Relaxed crystal structures

Ti7Nb8C16Bi (P-1), relaxed in r2SCAN:
{"group": "P-1", "cell": {"a": 7.056, "b": 7.061, "c": 8.35, "alpha": 75.29, "beta": 65.11, "gamma": 72.4}, "sites": [["Ti", "1a", 0, 0, 0], ["Ti", "2i", 0.1194, 0.8808, 0.6275], ["Ti", "2i", 0.2454, 0.7546, 0.2445], ["Ti", "2i", 0.3723, 0.6259, 0.8821], ["Nb", "2i", 0.0537, 0.4355, 0.8182], ["Nb", "2i", 0.1901, 0.3065, 0.4358], ["Nb", "2i", 0.3094, 0.1846, 0.0685], ["Nb", "2i", 0.4324, 0.0617, 0.6962], ["C", "2i", 0.0346, 0.7213, 0.9035], ["C", "2i", 0.0896, 0.1538, 0.7216], ["C", "2i", 0.1393, 0.5991, 0.534], ["C", "2i", 0.2163, 0.026, 0.3462], ["C", "2i", 0.2856, 0.4709, 0.1553], ["C", "2i", 0.3398, 0.9042, 0.9714], ["C", "2i", 0.4005, 0.3386, 0.7963], ["C", "2i", 0.4643, 0.7945, 0.6007], ["Bi", "1h", 0.5, 0.5, 0.5]]}

Ti7Nb8AgC16 (P-1), relaxed in r2SCAN:
{"group": "P-1", "cell": {"a": 6.993, "b": 6.995, "c": 8.302, "alpha": 90.18, "beta": 114.82, "gamma": 107.25}, "sites": [["Ti", "1a", 0, 0, 0], ["Ti", "2i", 0.2497, 0.3738, 0.8766], ["Ti", "2i", 0.2511, 0.8753, 0.3762], ["Ti", "2i", 0.4977, 0.2517, 0.2497], ["Nb", "2i", 0.1265, 0.4393, 0.1873], ["Nb", "2i", 0.1267, 0.9268, 0.6894], ["Nb", "2i", 0.3631, 0.3129, 0.5615], ["Nb", "2i", 0.3806, 0.8163, 0.0713], ["Ag", "1g", 0, 0.5, 0.5], ["C", "2i", 0.0614, 0.7215, 0.0973], ["C", "2i", 0.0642, 0.207, 0.6012], ["C", "2i", 0.1875, 0.1561, 0.2792], ["C", "2i", 0.1997, 0.6621, 0.7978], ["C", "2i", 0.3102, 0.0951, 0.9709], ["C", "2i", 0.3266, 0.6016, 0.4679], ["C", "2i", 0.4369, 0.0249, 0.6532], ["C", "2i", 0.4421, 0.5291, 0.1566]]}

YTi7Nb8C16 (P-1), relaxed in r2SCAN:
{"group": "P-1", "cell": {"a": 7.038, "b": 7.039, "c": 8.329, "alpha": 75.3, "beta": 65.01, "gamma": 72.55}, "sites": [["Y", "1a", 0, 0, 0], ["Ti", "1h", 0.5, 0.5, 0.5], ["Ti", "2i", 0.1269, 0.8739, 0.6212], ["Ti", "2i", 0.2521, 0.7483, 0.253], ["Ti", "2i", 0.3789, 0.6212, 0.8734], ["Nb", "2i", 0.0637, 0.438, 0.8093], ["Nb", "2i", 0.1893, 0.3141, 0.4344], ["Nb", "2i", 0.3117, 0.19, 0.0631], ["Nb", "2i", 0.4415, 0.0635, 0.6845], ["C", "2i", 0.0377, 0.7061, 0.8995], ["C", "2i", 0.0977, 0.1599, 0.7043], ["C", "2i", 0.16, 0.5957, 0.5288], ["C", "2i", 0.2157, 0.0291, 0.3452], ["C", "2i", 0.2843, 0.4727, 0.1533], ["C", "2i", 0.359, 0.8999, 0.9677], ["C", "2i", 0.4104, 0.3461, 0.7783], ["C", "2i", 0.4666, 0.7782, 0.595]]}

YTi7Nb8C16 (P-1), relaxed in PBEsol:
{"group": "P-1", "cell": {"a": 6.984, "b": 6.984, "c": 8.264, "alpha": 90.03, "beta": 114.99, "gamma": 107.45}, "sites": [["Y", "1a", 0, 0, 0], ["Ti", "1g", 0, 0.5, 0.5], ["Ti", "2i", 0.2523, 0.3786, 0.8736], ["Ti", "2i", 0.2518, 0.8737, 0.3787], ["Ti", "2i", 0.4953, 0.7486, 0.7474], ["Nb", "2i", 0.1261, 0.9369, 0.6847], ["Nb", "2i", 0.127, 0.437, 0.1908], ["Nb", "2i", 0.3737, 0.8097, 0.063], ["Nb", "2i", 0.3769, 0.3146, 0.5664], ["C", "2i", 0.0615, 0.2222, 0.5953], ["C", "2i", 0.0626, 0.7068, 0.1005], ["C", "2i", 0.1887, 0.6537, 0.7782], ["C", "2i", 0.1981, 0.1594, 0.2952], ["C", "2i", 0.3111, 0.5958, 0.4713], ["C", "2i", 0.3261, 0.1003, 0.968], ["C", "2i", 0.4377, 0.5268, 0.1531], ["C", "2i", 0.4396, 0.0291, 0.6547]]}

Ti7Nb8C16Bi (P-1), relaxed in PBEsol:
{"group": "P-1", "cell": {"a": 7.006, "b": 7.008, "c": 8.285, "alpha": 75.29, "beta": 65.09, "gamma": 72.4}, "sites": [["Ti", "1a", 0, 0, 0], ["Ti", "2i", 0.1194, 0.8808, 0.6272], ["Ti", "2i", 0.2452, 0.754, 0.2451], ["Ti", "2i", 0.3722, 0.6265, 0.8821], ["Nb", "2i", 0.0536, 0.436, 0.8181], ["Nb", "2i", 0.1909, 0.3063, 0.4359], ["Nb", "2i", 0.3093, 0.1841, 0.0691], ["Nb", "2i", 0.4328, 0.0629, 0.6957], ["C", "2i", 0.0349, 0.7217, 0.9032], ["C", "2i", 0.0896, 0.1537, 0.7218], ["C", "2i", 0.1396, 0.5996, 0.5335], ["C", "2i", 0.216, 0.0251, 0.3466], ["C", "2i", 0.2863, 0.4709, 0.1553], ["C", "2i", 0.3395, 0.9039, 0.9717], ["C", "2i", 0.4008, 0.339, 0.7965], ["C", "2i", 0.4635, 0.7947, 0.6007], ["Bi", "1h", 0.5, 0.5, 0.5]]}

Ti7Nb8C16Sb (P-1), no spin, relaxed in r2SCAN:
{"group": "P-1", "cell": {"a": 7.012, "b": 7.018, "c": 8.302, "alpha": 75.35, "beta": 65.08, "gamma": 72.48}, "sites": [["Ti", "1a", 0, 0, 0], ["Ti", "2i", 0.1207, 0.8789, 0.6268], ["Ti", "2i", 0.2466, 0.7553, 0.2451], ["Ti", "2i", 0.3734, 0.6251, 0.8805], ["Nb", "2i", 0.0539, 0.4346, 0.8182], ["Nb", "2i", 0.1879, 0.3074, 0.4355], ["Nb", "2i", 0.3107, 0.1859, 0.066], ["Nb", "2i", 0.4327, 0.0597, 0.6949], ["C", "2i", 0.0347, 0.7207, 0.9035], ["C", "2i", 0.0899, 0.1532, 0.7206], ["C", "2i", 0.1539, 0.5955, 0.5317], ["C", "2i", 0.2162, 0.0276, 0.3452], ["C", "2i", 0.2853, 0.4708, 0.155], ["C", "2i", 0.3406, 0.9034, 0.9709], ["C", "2i", 0.4063, 0.3432, 0.7831], ["C", "2i", 0.4675, 0.7825, 0.5958], ["Sb", "1h", 0.5, 0.5, 0.5]]}

ScTi7Nb8C16 (P-1), relaxed in r2SCAN:
{"group": "P-1", "cell": {"a": 6.993, "b": 6.994, "c": 8.277, "alpha": 90.1, "beta": 114.94, "gamma": 107.37}, "sites": [["Sc", "1a", 0, 0, 0], ["Ti", "1g", 0, 0.5, 0.5], ["Ti", "2i", 0.2503, 0.8748, 0.3761], ["Ti", "2i", 0.251, 0.3766, 0.8751], ["Ti", "2i", 0.4983, 0.75, 0.749], ["Nb", "2i", 0.1255, 0.9374, 0.687], ["Nb", "2i", 0.1257, 0.4361, 0.1886], ["Nb", "2i", 0.3733, 0.8116, 0.0626], ["Nb", "2i", 0.3764, 0.3135, 0.565], ["C", "2i", 0.0614, 0.2216, 0.5951], ["C", "2i", 0.0617, 0.7141, 0.0974], ["C", "2i", 0.1887, 0.6538, 0.7791], ["C", "2i", 0.193, 0.1565, 0.2871], ["C", "2i", 0.3111, 0.5958, 0.4707], ["C", "2i", 0.3185, 0.0977, 0.9692], ["C", "2i", 0.4383, 0.5281, 0.1539], ["C", "2i", 0.439, 0.029, 0.6546]]}

Ti7Nb8SnC16 (P-1), relaxed in r2SCAN:
{"group": "P-1", "cell": {"a": 7.006, "b": 7.007, "c": 8.301, "alpha": 114.96, "beta": 90.06, "gamma": 107.41}, "sites": [["Ti", "1a", 0, 0, 0], ["Ti", "2i", 0.1216, 0.7487, 0.6259], ["Ti", "2i", 0.247, 0.4942, 0.2469], ["Ti", "2i", 0.3756, 0.2528, 0.8791], ["Nb", "2i", 0.0617, 0.873, 0.307], ["Nb", "2i", 0.1864, 0.623, 0.9339], ["Nb", "2i", 0.3091, 0.3751, 0.564], ["Nb", "2i", 0.4358, 0.1271, 0.1838], ["Sn", "1f", 0.5, 0, 0.5], ["C", "2i", 0.0278, 0.4382, 0.654], ["C", "2i", 0.0958, 0.311, 0.9704], ["C", "2i", 0.1534, 0.1891, 0.2791], ["C", "2i", 0.214, 0.0622, 0.5975], ["C", "2i", 0.279, 0.9387, 0.9045], ["C", "2i", 0.3427, 0.8073, 0.2131], ["C", "2i", 0.4022, 0.6813, 0.5315], ["C", "2i", 0.4714, 0.5605, 0.8452]]}

HfTi7Nb8C16 (P-1), relaxed in r2SCAN:
{"group": "P-1", "cell": {"a": 7, "b": 7.003, "c": 8.284, "alpha": 114.96, "beta": 90.06, "gamma": 107.43}, "sites": [["Hf", "1a", 0, 0, 0], ["Ti", "1f", 0.5, 0, 0.5], ["Ti", "2i", 0.1256, 0.7487, 0.6229], ["Ti", "2i", 0.2516, 0.5026, 0.2517], ["Ti", "2i", 0.3768, 0.2511, 0.8738], ["Nb", "2i", 0.0635, 0.8745, 0.3147], ["Nb", "2i", 0.1889, 0.6234, 0.937], ["Nb", "2i", 0.3129, 0.375, 0.5629], ["Nb", "2i", 0.4394, 0.126, 0.1892], ["C", "2i", 0.0289, 0.4386, 0.6545], ["C", "2i", 0.098, 0.3174, 0.9694], ["C", "2i", 0.1562, 0.1928, 0.286], ["C", "2i", 0.2215, 0.0613, 0.5949], ["C", "2i", 0.2848, 0.9383, 0.9025], ["C", "2i", 0.3465, 0.8111, 0.221], ["C", "2i", 0.4039, 0.6888, 0.5294], ["C", "2i", 0.4715, 0.5614, 0.8457]]}

Ti7Nb8PdC16 (P-1), relaxed in r2SCAN:
{"group": "P-1", "cell": {"a": 6.971, "b": 6.977, "c": 8.267, "alpha": 90.4, "beta": 114.79, "gamma": 107.17}, "sites": [["Ti", "1a", 0, 0, 0], ["Ti", "2i", 0.2504, 0.3744, 0.8766], ["Ti", "2i", 0.2504, 0.8764, 0.3766], ["Ti", "2i", 0.4962, 0.2508, 0.2497], ["Nb", "2i", 0.1252, 0.9256, 0.69], ["Nb", "2i", 0.1285, 0.4397, 0.1874], ["Nb", "2i", 0.3641, 0.3119, 0.5623], ["Nb", "2i", 0.3816, 0.8154, 0.0715], ["Pd", "1g", 0, 0.5, 0.5], ["C", "2i", 0.0614, 0.7213, 0.0966], ["C", "2i", 0.0631, 0.2155, 0.5984], ["C", "2i", 0.1877, 0.1549, 0.2794], ["C", "2i", 0.1928, 0.6567, 0.7856], ["C", "2i", 0.3104, 0.0945, 0.9701], ["C", "2i", 0.3172, 0.5989, 0.4697], ["C", "2i", 0.4387, 0.0273, 0.6546], ["C", "2i", 0.4405, 0.5288, 0.155]]}

Ti7Nb8FeC16 (P-1), relaxed in r2SCAN:
{"group": "P-1", "cell": {"a": 6.96, "b": 6.961, "c": 8.243, "alpha": 90.23, "beta": 114.86, "gamma": 107.27}, "sites": [["Ti", "1a", 0, 0, 0], ["Ti", "2i", 0.2488, 0.3747, 0.8743], ["Ti", "2i", 0.2502, 0.8744, 0.3765], ["Ti", "2i", 0.4998, 0.7485, 0.7496], ["Nb", "2i", 0.1253, 0.4387, 0.1887], ["Nb", "2i", 0.125, 0.9323, 0.6871], ["Nb", "2i", 0.3694, 0.3134, 0.562], ["Nb", "2i", 0.3773, 0.8138, 0.0659], ["Fe", "1g", 0, 0.5, 0.5], ["C", "2i", 0.0613, 0.7214, 0.0963], ["C", "2i", 0.0617, 0.2191, 0.596], ["C", "2i", 0.1882, 0.1547, 0.2797], ["C", "2i", 0.1902, 0.6548, 0.7822], ["C", "2i", 0.3109, 0.0958, 0.9705], ["C", "2i", 0.3134, 0.5968, 0.47], ["C", "2i", 0.4383, 0.0274, 0.6544], ["C", "2i", 0.44, 0.5288, 0.1552]]}

Ti7Nb8FeC16 (P-1), no spin, relaxed in r2SCAN:
{"group": "P-1", "cell": {"a": 6.935, "b": 6.936, "c": 8.22, "alpha": 90.4, "beta": 114.74, "gamma": 107.1}, "sites": [["Ti", "1a", 0, 0, 0], ["Ti", "2i", 0.2485, 0.3754, 0.8736], ["Ti", "2i", 0.2495, 0.8749, 0.3773], ["Ti", "2i", 0.5, 0.7475, 0.7489], ["Nb", "2i", 0.1253, 0.4398, 0.1901], ["Nb", "2i", 0.1243, 0.9287, 0.6865], ["Nb", "2i", 0.3674, 0.3144, 0.5613], ["Nb", "2i", 0.3793, 0.8137, 0.0681], ["Fe", "1g", 0, 0.5, 0.5], ["C", "2i", 0.0603, 0.7208, 0.0961], ["C", "2i", 0.0614, 0.2242, 0.5949], ["C", "2i", 0.1881, 0.1544, 0.2799], ["C", "2i", 0.1878, 0.6531, 0.7771], ["C", "2i", 0.3103, 0.0955, 0.9698], ["C", "2i", 0.3097, 0.5969, 0.4712], ["C", "2i", 0.4393, 0.0285, 0.6552], ["C", "2i", 0.4395, 0.5279, 0.1549]]}
